Relaxed structures from a DFT study of an ordered alloy with Se on 1 of 16 Si sites in Si (Fd-3m); neutral Si15Se cell of symmetry F-43m, in tension along [111]

They can include metastable forms, forms that only their symmetry keeps from distorting, and reference structures, such as a clean host or a free molecule. Many lattices were held, and may come from another functional.

The crystal with its guest (Si15Se), relaxed in r2SCAN with its tensile strain held at 1% and its other strains free:
{"group": "R3m", "cell": {"a": 7.706, "c": 19.117}, "sites": [["Se", "3a", 0, 0, 0.0017], ["Si", "3a", 0, 0, 0.137], ["Si", "3a", 0, 0, 0.4999], ["Si", "3a", 0, 0, 0.6238], ["Si", "9b", 0.0015, 0.5007, 0.1244], ["Si", "9b", 0.0039, 0.502, 0.4998], ["Si", "9b", 0.1678, 0.3357, 0.3337], ["Si", "9b", 0.1779, 0.3558, 0.9547]]}

The crystal with its guest (Si15Se), relaxed in r2SCAN with its tensile strain held at 2.5% and its other strains free:
{"group": "R3m", "cell": {"a": 7.676, "c": 19.401}, "sites": [["Se", "3a", 0, 0, 0.9967], ["Si", "3a", 0, 0, 0.3771], ["Si", "3a", 0, 0, 0.5002], ["Si", "3a", 0, 0, 0.8591], ["Si", "9b", 0.0021, 0.501, 0], ["Si", "9b", 0.0184, 0.5092, 0.3792], ["Si", "9b", 0.1675, 0.3349, 0.21], ["Si", "9b", 0.1696, 0.3391, 0.833]]}

The crystal with its guest (Si15Se), relaxed in r2SCAN with its tensile strain held at 5% and its other strains free:
{"group": "R3m", "cell": {"a": 7.621, "c": 19.874}, "sites": [["Se", "3a", 0, 0, 0.0052], ["Si", "3a", 0, 0, 0.1802], ["Si", "3a", 0, 0, 0.4976], ["Si", "3a", 0, 0, 0.6204], ["Si", "9b", 0.0024, 0.5012, 0.1191], ["Si", "9b", 0.0124, 0.5062, 0.4986], ["Si", "9b", 0.1669, 0.3338, 0.33], ["Si", "9b", 0.1693, 0.3386, 0.9511]]}

The crystal with its guest (Si15Se), relaxed in r2SCAN with its tensile strain held at 3.75% and its other strains free:
{"group": "R3m", "cell": {"a": 7.654, "c": 19.637}, "sites": [["Se", "3a", 0, 0, 0.996], ["Si", "3a", 0, 0, 0.3777], ["Si", "3a", 0, 0, 0.5003], ["Si", "3a", 0, 0, 0.8554], ["Si", "9b", 0.0019, 0.501, 0.0004], ["Si", "9b", 0.0152, 0.5076, 0.3797], ["Si", "9b", 0.1675, 0.3351, 0.2108], ["Si", "9b", 0.1703, 0.3407, 0.8327]]}

The crystal with its guest (Si15Se), relaxed in r2SCAN with its tensile strain held at 3.12% and its other strains free:
{"group": "R3m", "cell": {"a": 7.665, "c": 19.518}, "sites": [["Se", "3a", 0, 0, 0.0038], ["Si", "3a", 0, 0, 0.1428], ["Si", "3a", 0, 0, 0.4997], ["Si", "3a", 0, 0, 0.6226], ["Si", "9b", 0.0017, 0.5008, 0.1229], ["Si", "9b", 0.0067, 0.5033, 0.5005], ["Si", "9b", 0.1677, 0.3353, 0.3331], ["Si", "9b", 0.175, 0.3501, 0.9538]]}

The crystal with its guest (Si15Se), relaxed in r2SCAN with its tensile strain held at 4.37% and its other strains free:
{"group": "R3m", "cell": {"a": 7.645, "c": 19.755}, "sites": [["Se", "3a", 0, 0, 0.0043], ["Si", "3a", 0, 0, 0.1466], ["Si", "3a", 0, 0, 0.4996], ["Si", "3a", 0, 0, 0.6219], ["Si", "9b", 0.0018, 0.5009, 0.1223], ["Si", "9b", 0.0083, 0.5041, 0.5009], ["Si", "9b", 0.1676, 0.3352, 0.3328], ["Si", "9b", 0.1735, 0.3471, 0.9534]]}

The crystal with its guest (Si15Se), relaxed in r2SCAN with its tensile strain held at 4.69% and its other strains free:
{"group": "R3m", "cell": {"a": 7.624, "c": 19.815}, "sites": [["Se", "3a", 0, 0, 0.0054], ["Si", "3a", 0, 0, 0.1808], ["Si", "3a", 0, 0, 0.4976], ["Si", "3a", 0, 0, 0.6204], ["Si", "9b", 0.0025, 0.5012, 0.1191], ["Si", "9b", 0.0127, 0.5063, 0.4985], ["Si", "9b", 0.1668, 0.3337, 0.3299], ["Si", "9b", 0.1691, 0.3382, 0.9511]]}

The crystal with its guest (Si15Se), relaxed in r2SCAN with its tensile strain held at 4.37% and its other strains free:
{"group": "R3m", "cell": {"a": 7.629, "c": 19.755}, "sites": [["Se", "3a", 0, 0, 0.0056], ["Si", "3a", 0, 0, 0.1806], ["Si", "3a", 0, 0, 0.4975], ["Si", "3a", 0, 0, 0.6204], ["Si", "9b", 0.0025, 0.5012, 0.1191], ["Si", "9b", 0.0124, 0.5062, 0.4984], ["Si", "9b", 0.1668, 0.3336, 0.3298], ["Si", "9b", 0.1691, 0.3382, 0.9513]]}

The crystal with its guest (Si15Se), relaxed in r2SCAN with its tensile strain held at 4.06% and its other strains free:
{"group": "R3m", "cell": {"a": 7.649, "c": 19.696}, "sites": [["Se", "3a", 0, 0, 0.0042], ["Si", "3a", 0, 0, 0.1456], ["Si", "3a", 0, 0, 0.4996], ["Si", "3a", 0, 0, 0.6221], ["Si", "9b", 0.0018, 0.5009, 0.1224], ["Si", "9b", 0.0079, 0.5039, 0.5008], ["Si", "9b", 0.1676, 0.3352, 0.3328], ["Si", "9b", 0.1739, 0.3478, 0.9535]]}

The crystal with its guest (Si15Se), relaxed in r2SCAN with its tensile strain held at 7.5% and its other strains free:
{"group": "R3m", "cell": {"a": 7.592, "c": 20.347}, "sites": [["Se", "3a", 0, 0, 0.0045], ["Si", "3a", 0, 0, 0.1818], ["Si", "3a", 0, 0, 0.4976], ["Si", "3a", 0, 0, 0.6199], ["Si", "9b", 0.0023, 0.5011, 0.1187], ["Si", "9b", 0.0139, 0.507, 0.4994], ["Si", "9b", 0.167, 0.334, 0.3301], ["Si", "9b", 0.1692, 0.3385, 0.9505]]}

The crystal with its guest (Si15Se), relaxed in r2SCAN with its tensile strain held at 10% and its other strains free:
{"group": "R3m", "cell": {"a": 7.569, "c": 20.82}, "sites": [["Se", "3a", 0, 0, 0.003], ["Si", "3a", 0, 0, 0.1829], ["Si", "3a", 0, 0, 0.4976], ["Si", "3a", 0, 0, 0.6197], ["Si", "9b", 0.0022, 0.5011, 0.1187], ["Si", "9b", 0.015, 0.5075, 0.5001], ["Si", "9b", 0.1671, 0.3342, 0.3302], ["Si", "9b", 0.1695, 0.3391, 0.9499]]}

The crystal with its guest (Si15Se), relaxed in r2SCAN with its tensile strain held at 12.5% and its other strains free:
{"group": "R3m", "cell": {"a": 7.548, "c": 21.293}, "sites": [["Se", "3a", 0, 0, 0.0013], ["Si", "3a", 0, 0, 0.1841], ["Si", "3a", 0, 0, 0.4975], ["Si", "3a", 0, 0, 0.6197], ["Si", "9b", 0.0018, 0.5009, 0.1189], ["Si", "9b", 0.016, 0.508, 0.5008], ["Si", "9b", 0.1671, 0.3343, 0.3301], ["Si", "9b", 0.1699, 0.3398, 0.9493]]}

The crystal with its guest (Si15Se), relaxed in r2SCAN with its tensile strain held at 15% and its other strains free:
{"group": "R3m", "cell": {"a": 7.531, "c": 21.767}, "sites": [["Se", "3a", 0, 0, 0.001], ["Si", "3a", 0, 0, 0.3803], ["Si", "3a", 0, 0, 0.5025], ["Si", "3a", 0, 0, 0.8147], ["Si", "9b", 0.001, 0.5005, 0.0035], ["Si", "9b", 0.0075, 0.5037, 0.3847], ["Si", "9b", 0.1675, 0.335, 0.2139], ["Si", "9b", 0.1751, 0.3502, 0.8318]]}

The crystal with its guest (Si15Se), relaxed in r2SCAN with its tensile strain held at 20% and its other strains free:
{"group": "R3m", "cell": {"a": 7.529, "c": 22.713}, "sites": [["Se", "3a", 0, 0, 0.9935], ["Si", "3a", 0, 0, 0.1818], ["Si", "3a", 0, 0, 0.5], ["Si", "3a", 0, 0, 0.6178], ["Si", "9b", 0.002, 0.501, 0.1243], ["Si", "9b", 0.0186, 0.5093, 0.5044], ["Si", "9b", 0.1677, 0.3354, 0.3264], ["Si", "9b", 0.171, 0.3419, 0.9472]]}

The crystal with its guest (Si15Se), relaxed in r2SCAN with its tensile strain held at 18.75% and its other strains free:
{"group": "R3m", "cell": {"a": 7.523, "c": 22.476}, "sites": [["Se", "3a", 0, 0, 0.9952], ["Si", "3a", 0, 0, 0.1846], ["Si", "3a", 0, 0, 0.4989], ["Si", "3a", 0, 0, 0.6191], ["Si", "9b", 0.0018, 0.5009, 0.1221], ["Si", "9b", 0.0181, 0.509, 0.5032], ["Si", "9b", 0.1673, 0.3345, 0.3278], ["Si", "9b", 0.1708, 0.3416, 0.9475]]}

The crystal with its guest (Si15Se), relaxed in r2SCAN with its tensile strain held at 17.5% and its other strains free:
{"group": "R3m", "cell": {"a": 7.524, "c": 22.24}, "sites": [["Se", "3a", 0, 0, 0.9965], ["Si", "3a", 0, 0, 0.1851], ["Si", "3a", 0, 0, 0.4982], ["Si", "3a", 0, 0, 0.6193], ["Si", "9b", 0.0016, 0.5008, 0.1211], ["Si", "9b", 0.0177, 0.5089, 0.5026], ["Si", "9b", 0.1673, 0.3345, 0.3287], ["Si", "9b", 0.1707, 0.3414, 0.9479]]}

The crystal with its guest (Si15Se), relaxed in PBEsol with its tensile strain held at 1% and its other strains free:
{"group": "R3m", "cell": {"a": 7.694, "c": 19.089}, "sites": [["Se", "3a", 0, 0, 0.9983], ["Si", "3a", 0, 0, 0.3762], ["Si", "3a", 0, 0, 0.5], ["Si", "3a", 0, 0, 0.8643], ["Si", "9b", 0.0031, 0.5015, 0.9993], ["Si", "9b", 0.0225, 0.5112, 0.3785], ["Si", "9b", 0.1675, 0.3351, 0.2088], ["Si", "9b", 0.1688, 0.3376, 0.8337]]}

The crystal with its guest (Si15Se), relaxed in PBEsol with its tensile strain held at 2.5% and its other strains free:
{"group": "R3m", "cell": {"a": 7.662, "c": 19.372}, "sites": [["Se", "3a", 0, 0, 0.9964], ["Si", "3a", 0, 0, 0.377], ["Si", "3a", 0, 0, 0.4999], ["Si", "3a", 0, 0, 0.8621], ["Si", "9b", 0.0028, 0.5014, 0.9995], ["Si", "9b", 0.0196, 0.5098, 0.3791], ["Si", "9b", 0.1676, 0.3352, 0.2098], ["Si", "9b", 0.1696, 0.3391, 0.8331]]}

The crystal with its guest (Si15Se), relaxed in PBEsol with its tensile strain held at 5% and its other strains free:
{"group": "R3m", "cell": {"a": 7.617, "c": 19.845}, "sites": [["Se", "3a", 0, 0, 0.9946], ["Si", "3a", 0, 0, 0.3781], ["Si", "3a", 0, 0, 0.4998], ["Si", "3a", 0, 0, 0.8586], ["Si", "9b", 0.0026, 0.5013, 0.9998], ["Si", "9b", 0.015, 0.5075, 0.3799], ["Si", "9b", 0.1677, 0.3354, 0.211], ["Si", "9b", 0.1707, 0.3413, 0.8322]]}

The crystal with its guest (Si15Se), relaxed in PBEsol with its tensile strain held at 7.5% and its other strains free:
{"group": "R3m", "cell": {"a": 7.579, "c": 20.317}, "sites": [["Se", "3a", 0, 0, 0.9936], ["Si", "3a", 0, 0, 0.3792], ["Si", "3a", 0, 0, 0.4999], ["Si", "3a", 0, 0, 0.8545], ["Si", "9b", 0.0026, 0.5013, 0.0002], ["Si", "9b", 0.0105, 0.5053, 0.3806], ["Si", "9b", 0.1677, 0.3353, 0.2119], ["Si", "9b", 0.1718, 0.3436, 0.8315]]}

The crystal with its guest (Si15Se), relaxed in PBEsol with its tensile strain held at 10% and its other strains free:
{"group": "R3m", "cell": {"a": 7.55, "c": 20.79}, "sites": [["Se", "3a", 0, 0, 0.0056], ["Si", "3a", 0, 0, 0.1483], ["Si", "3a", 0, 0, 0.5], ["Si", "3a", 0, 0, 0.6202], ["Si", "9b", 0.0018, 0.5009, 0.1211], ["Si", "9b", 0.0119, 0.5059, 0.5025], ["Si", "9b", 0.1681, 0.3361, 0.3329], ["Si", "9b", 0.1708, 0.3416, 0.9521]]}

The crystal with its guest (Si15Se), relaxed in PBEsol with its tensile strain held at 12.5% and its other strains free:
{"group": "R3m", "cell": {"a": 7.528, "c": 21.262}, "sites": [["Se", "3a", 0, 0, 0.0037], ["Si", "3a", 0, 0, 0.1489], ["Si", "3a", 0, 0, 0.5002], ["Si", "3a", 0, 0, 0.6201], ["Si", "9b", 0.0015, 0.5008, 0.1214], ["Si", "9b", 0.0125, 0.5062, 0.5032], ["Si", "9b", 0.168, 0.336, 0.3329], ["Si", "9b", 0.1705, 0.3411, 0.9516]]}

The crystal with its guest (Si15Se), relaxed in PBEsol with its tensile strain held at 15% and its other strains free:
{"group": "R3m", "cell": {"a": 7.511, "c": 21.735}, "sites": [["Se", "3a", 0, 0, 0.9986], ["Si", "3a", 0, 0, 0.3797], ["Si", "3a", 0, 0, 0.4995], ["Si", "3a", 0, 0, 0.8525], ["Si", "9b", 0.0028, 0.5014, 0.0005], ["Si", "9b", 0.0084, 0.5042, 0.3822], ["Si", "9b", 0.1672, 0.3344, 0.2109], ["Si", "9b", 0.1725, 0.345, 0.8296]]}

The crystal with its guest (Si15Se), relaxed in PBEsol with its tensile strain held at 20% and its other strains free:
{"group": "R3m", "cell": {"a": 7.497, "c": 22.68}, "sites": [["Se", "3a", 0, 0, 0.0043], ["Si", "3a", 0, 0, 0.3806], ["Si", "3a", 0, 0, 0.4978], ["Si", "3a", 0, 0, 0.8509], ["Si", "9b", 0.0032, 0.5016, 0.003], ["Si", "9b", 0.0106, 0.5053, 0.3836], ["Si", "9b", 0.1675, 0.3349, 0.2072], ["Si", "9b", 0.1724, 0.3449, 0.8283]]}

The crystal with its guest (Si15Se), relaxed in PBEsol with its tensile strain held at 17.5% and its other strains free:
{"group": "R3m", "cell": {"a": 7.499, "c": 22.207}, "sites": [["Se", "3a", 0, 0, 0.9988], ["Si", "3a", 0, 0, 0.1468], ["Si", "3a", 0, 0, 0.5013], ["Si", "3a", 0, 0, 0.6203], ["Si", "9b", 0.0012, 0.5006, 0.124], ["Si", "9b", 0.011, 0.5055, 0.5042], ["Si", "9b", 0.1681, 0.3362, 0.3321], ["Si", "9b", 0.1714, 0.3428, 0.9507]]}

The crystal with its guest (Si15Se), relaxed in RPBE with its tensile strain held at 1% and its other strains free:
{"group": "R3m", "cell": {"a": 7.794, "c": 19.334}, "sites": [["Se", "3a", 0, 0, 0.0015], ["Si", "3a", 0, 0, 0.1364], ["Si", "3a", 0, 0, 0.5], ["Si", "3a", 0, 0, 0.6239], ["Si", "9b", 0.0014, 0.5007, 0.1245], ["Si", "9b", 0.0033, 0.5017, 0.4998], ["Si", "9b", 0.1678, 0.3356, 0.3337], ["Si", "9b", 0.1785, 0.3571, 0.9547]]}

The crystal with its guest (Si15Se), relaxed in RPBE with its tensile strain held at 2.5% and its other strains free:
{"group": "R3m", "cell": {"a": 7.766, "c": 19.621}, "sites": [["Se", "3a", 0, 0, 0.003], ["Si", "3a", 0, 0, 0.1394], ["Si", "3a", 0, 0, 0.5], ["Si", "3a", 0, 0, 0.6231], ["Si", "9b", 0.0015, 0.5008, 0.1236], ["Si", "9b", 0.0049, 0.5024, 0.5004], ["Si", "9b", 0.1677, 0.3354, 0.3334], ["Si", "9b", 0.1768, 0.3535, 0.9541]]}

The crystal with its guest (Si15Se), relaxed in RPBE with its tensile strain held at 5% and its other strains free:
{"group": "R3m", "cell": {"a": 7.728, "c": 20.1}, "sites": [["Se", "3a", 0, 0, 0.9961], ["Si", "3a", 0, 0, 0.3779], ["Si", "3a", 0, 0, 0.5001], ["Si", "3a", 0, 0, 0.8561], ["Si", "9b", 0.0018, 0.5009, 0.0003], ["Si", "9b", 0.0153, 0.5077, 0.3801], ["Si", "9b", 0.1675, 0.335, 0.2107], ["Si", "9b", 0.1702, 0.3404, 0.8322]]}

The crystal with its guest (Si15Se), relaxed in RPBE with its tensile strain held at 7.5% and its other strains free:
{"group": "R3m", "cell": {"a": 7.698, "c": 20.578}, "sites": [["Se", "3a", 0, 0, 0.004], ["Si", "3a", 0, 0, 0.1489], ["Si", "3a", 0, 0, 0.4997], ["Si", "3a", 0, 0, 0.6212], ["Si", "9b", 0.0016, 0.5008, 0.1219], ["Si", "9b", 0.0091, 0.5046, 0.5018], ["Si", "9b", 0.1676, 0.3352, 0.3325], ["Si", "9b", 0.1723, 0.3446, 0.9525]]}

The crystal with its guest (Si15Se), relaxed in RPBE with its tensile strain held at 10% and its other strains free:
{"group": "R3m", "cell": {"a": 7.676, "c": 21.057}, "sites": [["Se", "3a", 0, 0, 0.0031], ["Si", "3a", 0, 0, 0.1535], ["Si", "3a", 0, 0, 0.4996], ["Si", "3a", 0, 0, 0.6206], ["Si", "9b", 0.0015, 0.5007, 0.1217], ["Si", "9b", 0.0111, 0.5056, 0.5024], ["Si", "9b", 0.1677, 0.3354, 0.3319], ["Si", "9b", 0.1712, 0.3424, 0.9517]]}

The crystal with its guest (Si15Se), relaxed in RPBE with its tensile strain held at 12.5% and its other strains free:
{"group": "R3m", "cell": {"a": 7.661, "c": 21.535}, "sites": [["Se", "3a", 0, 0, 0.0013], ["Si", "3a", 0, 0, 0.1575], ["Si", "3a", 0, 0, 0.4995], ["Si", "3a", 0, 0, 0.6202], ["Si", "9b", 0.0013, 0.5007, 0.1219], ["Si", "9b", 0.0128, 0.5064, 0.5029], ["Si", "9b", 0.1677, 0.3353, 0.3313], ["Si", "9b", 0.1709, 0.3418, 0.951]]}

The crystal with its guest (Si15Se), relaxed in RPBE with its tensile strain held at 13.75% and its other strains free:
{"group": "R3m", "cell": {"a": 7.651, "c": 21.775}, "sites": [["Se", "3a", 0, 0, 0.0002], ["Si", "3a", 0, 0, 0.3791], ["Si", "3a", 0, 0, 0.4993], ["Si", "3a", 0, 0, 0.8538], ["Si", "9b", 0.0024, 0.5012, 0.0012], ["Si", "9b", 0.0099, 0.505, 0.3821], ["Si", "9b", 0.1671, 0.3342, 0.2094], ["Si", "9b", 0.1706, 0.3411, 0.8299]]}

The crystal with its guest (Si15Se), relaxed in RPBE with its tensile strain held at 13.13% and its other strains free:
{"group": "R3m", "cell": {"a": 7.654, "c": 21.656}, "sites": [["Se", "3a", 0, 0, 0.0004], ["Si", "3a", 0, 0, 0.1466], ["Si", "3a", 0, 0, 0.5005], ["Si", "3a", 0, 0, 0.6209], ["Si", "9b", 0.0009, 0.5004, 0.1236], ["Si", "9b", 0.0081, 0.5041, 0.5033], ["Si", "9b", 0.1678, 0.3357, 0.3323], ["Si", "9b", 0.1716, 0.3432, 0.9514]]}

The crystal with its guest (Si15Se), relaxed in RPBE with its tensile strain held at 12.81% and its other strains free:
{"group": "R3m", "cell": {"a": 7.655, "c": 21.595}, "sites": [["Se", "3a", 0, 0, 0.9991], ["Si", "3a", 0, 0, 0.3795], ["Si", "3a", 0, 0, 0.4996], ["Si", "3a", 0, 0, 0.8513], ["Si", "9b", 0.0022, 0.5011, 0.0014], ["Si", "9b", 0.0084, 0.5042, 0.3821], ["Si", "9b", 0.1671, 0.3342, 0.2098], ["Si", "9b", 0.171, 0.342, 0.8302]]}

The crystal with its guest (Si15Se), relaxed in RPBE with its tensile strain held at 17.5% and its other strains free:
{"group": "R3m", "cell": {"a": 7.639, "c": 22.492}, "sites": [["Se", "3a", 0, 0, 0.9958], ["Si", "3a", 0, 0, 0.1463], ["Si", "3a", 0, 0, 0.5021], ["Si", "3a", 0, 0, 0.6204], ["Si", "9b", 0.0011, 0.5005, 0.1268], ["Si", "9b", 0.0072, 0.5036, 0.5043], ["Si", "9b", 0.168, 0.336, 0.3304], ["Si", "9b", 0.1723, 0.3447, 0.9502]]}

The crystal with its guest (Si15Se), relaxed in RPBE with its tensile strain held at 20% and its other strains free:
{"group": "R3m", "cell": {"a": 7.635, "c": 22.971}, "sites": [["Se", "3a", 0, 0, 0.9929], ["Si", "3a", 0, 0, 0.1486], ["Si", "3a", 0, 0, 0.5028], ["Si", "3a", 0, 0, 0.6196], ["Si", "9b", 0.0016, 0.5008, 0.1287], ["Si", "9b", 0.0082, 0.5041, 0.5052], ["Si", "9b", 0.1683, 0.3365, 0.3288], ["Si", "9b", 0.1727, 0.3453, 0.9494]]}

The crystal with its guest (Si15Se), relaxed in RPBE with its tensile strain held at 15% and its other strains free:
{"group": "R3m", "cell": {"a": 7.644, "c": 22.014}, "sites": [["Se", "3a", 0, 0, 0.0015], ["Si", "3a", 0, 0, 0.3791], ["Si", "3a", 0, 0, 0.499], ["Si", "3a", 0, 0, 0.8542], ["Si", "9b", 0.0026, 0.5013, 0.0014], ["Si", "9b", 0.0103, 0.5052, 0.3823], ["Si", "9b", 0.1671, 0.3343, 0.2087], ["Si", "9b", 0.1704, 0.3408, 0.8297]]}

The crystal with its guest (Si15Se), relaxed in RPBE with its tensile strain held at 15.89% and its other strains free:
{"group": "R3m", "cell": {"a": 7.641, "c": 22.184}, "sites": [["Se", "3a", 0, 0, 0.9977], ["Si", "3a", 0, 0, 0.1456], ["Si", "3a", 0, 0, 0.5012], ["Si", "3a", 0, 0, 0.6208], ["Si", "9b", 0.0009, 0.5004, 0.1253], ["Si", "9b", 0.0073, 0.5037, 0.5038], ["Si", "9b", 0.168, 0.3359, 0.3316], ["Si", "9b", 0.172, 0.344, 0.9508]]}
